Relaxed structures: I-42m Ag2BaGeS4(001) on Fm-3m Tl2PtCl6(100)

1 cell of Ag2BaGeS4(001) on 1 of Tl2PtCl6(100), with [100] along [011]; the film is strained by +0.7% and +0.7% in the plane and −0.8% along its normal. The learned potential PET-MAD placed the film on the substrate, for up to three pairs of terminations. DFT then relaxed up to 6 Å on each side of the interface, with the rest of the substrate held and the rest of the film rigid, and the same atoms of each slab alone.

The interface (12 Ag, 6 Ba, 24 Cl, 6 Ge, 4 Pt, 24 S and 8 Tl atoms), relaxed in r2SCAN+rVV10:
84
Lattice="6.8572 0 0 0 6.8572 0 0 0 57.6" pbc="T T F"
Cl 3.421 3.421 7.043
Tl 3.414 6.856 7.37
Cl 1.784 1.765 9.406
Cl 5.074 1.772 9.393
Pt 3.425 3.422 9.38
Cl 1.772 5.069 9.401
Cl 5.062 5.084 9.396
Cl 3.431 3.424 11.72
Tl 0.006 3.426 11.825
Tl 3.431 6.853 11.893
Cl 6.855 6.856 11.97
Pt 0 0 14.306
Cl 1.646 1.646 14.306
Cl 5.212 1.646 14.306
Cl 1.646 5.212 14.306
Cl 5.212 5.212 14.306
Cl 0 0 16.633
Tl 3.429 0 16.73
Tl 0 3.429 16.73
Cl 3.429 3.429 16.827
Cl 1.783 1.783 19.154
Cl 5.074 1.783 19.154
Pt 3.429 3.429 19.154
Cl 1.783 5.074 19.154
Cl 5.074 5.074 19.154
Cl 3.429 3.429 21.482
Tl 3.431 0.001 21.623
Tl 0.002 3.431 21.585
Cl 0.002 0.001 21.726
Pt 0.003 0.004 24.029
Cl 1.656 1.644 24.004
Cl 5.209 1.648 24.022
Cl 1.654 5.218 24.022
Cl 5.206 5.221 24.012
Tl 0.007 3.432 26.087
Cl 0.006 0.009 26.381
Ag 3.454 0.008 28.078
S 2.208 2.046 28.112
S 4.695 4.825 28.118
Ge 3.453 3.432 29.308
Ba 0.03 0.001 29.492
S 4.777 2.168 30.605
S 2.134 4.692 30.615
Ag 3.457 0.002 31.192
Ag 0.025 3.429 31.483
S 1.339 1.297 32.135
S 5.574 5.564 32.135
Ge 0.029 0 33.368
Ba 3.458 3.428 33.369
S 5.587 1.297 34.618
S 1.331 5.561 34.614
Ag 3.458 0.003 35.357
Ag 0.028 3.431 35.355
S 2.158 2.129 36.095
S 4.753 4.73 36.091
Ge 3.458 3.429 37.339
Ba 0.03 6.856 37.34
S 4.76 2.132 38.584
S 2.159 4.726 38.589
Ag 3.457 0.002 39.325
Ag 0.029 3.432 39.327
S 1.325 1.301 40.061
S 5.586 5.557 40.065
Ge 0.029 0 41.309
Ba 3.458 3.428 41.31
S 5.587 1.297 42.559
S 1.331 5.561 42.554
Ag 3.458 0.003 43.297
Ag 0.028 3.431 43.295
S 2.158 2.129 44.035
S 4.753 4.73 44.031
Ge 3.458 3.429 45.279
Ba 0.03 6.856 45.28
S 4.776 2.138 46.506
S 2.145 4.722 46.508
Ag 3.462 0.001 47.266
Ag 0.034 3.431 47.372
S 1.357 1.252 48.052
S 5.563 5.606 48.064
Ba 3.462 3.425 49.13
Ge 0.036 0.002 49.372
Ag 0.038 3.434 50.437
S 5.637 1.419 50.537
S 1.302 5.45 50.533

The strained slab of I-42m Ag2BaGeS4(001) alone (12 Ag, 6 Ba, 6 Ge and 24 S atoms), relaxed in r2SCAN+rVV10:
48
Lattice="6.8572 0 0 0 6.8572 0 0 0 35.84" pbc="T T F"
S 2.197 2.025 6.715
S 4.723 4.846 6.716
Ag 3.461 0.007 6.836
Ge 3.462 3.433 7.877
Ba 0.036 6.856 8.098
S 4.787 2.172 9.19
S 2.142 4.686 9.199
Ag 3.465 0.002 9.884
Ag 0.034 3.428 9.988
S 1.344 1.289 10.728
S 5.583 5.568 10.728
Ba 3.467 3.425 11.968
Ge 0.038 6.854 11.967
S 5.596 1.294 13.217
S 1.34 5.557 13.213
Ag 3.466 0 13.956
Ag 0.037 3.428 13.954
S 2.166 2.126 14.693
S 4.762 4.726 14.69
Ge 3.466 3.426 15.937
Ba 0.038 6.853 15.938
S 4.768 2.129 17.183
S 2.167 4.723 17.188
Ag 0.038 3.429 17.926
Ag 3.465 6.856 17.924
S 1.333 1.298 18.66
S 5.595 5.554 18.664
Ba 3.467 3.425 19.909
Ge 0.038 6.854 19.908
S 5.596 1.294 21.158
S 1.34 5.557 21.153
Ag 3.466 0 21.896
Ag 0.037 3.428 21.894
S 2.166 2.126 22.634
S 4.762 4.726 22.63
Ge 3.466 3.426 23.878
Ba 0.038 6.853 23.879
S 4.785 2.135 25.105
S 2.154 4.719 25.107
Ag 3.47 6.855 25.865
Ag 0.042 3.428 25.971
S 1.366 1.249 26.651
S 5.572 5.602 26.663
Ba 3.47 3.422 27.729
Ge 0.044 6.856 27.971
Ag 0.047 3.431 29.036
S 5.645 1.415 29.136
S 1.311 5.447 29.131
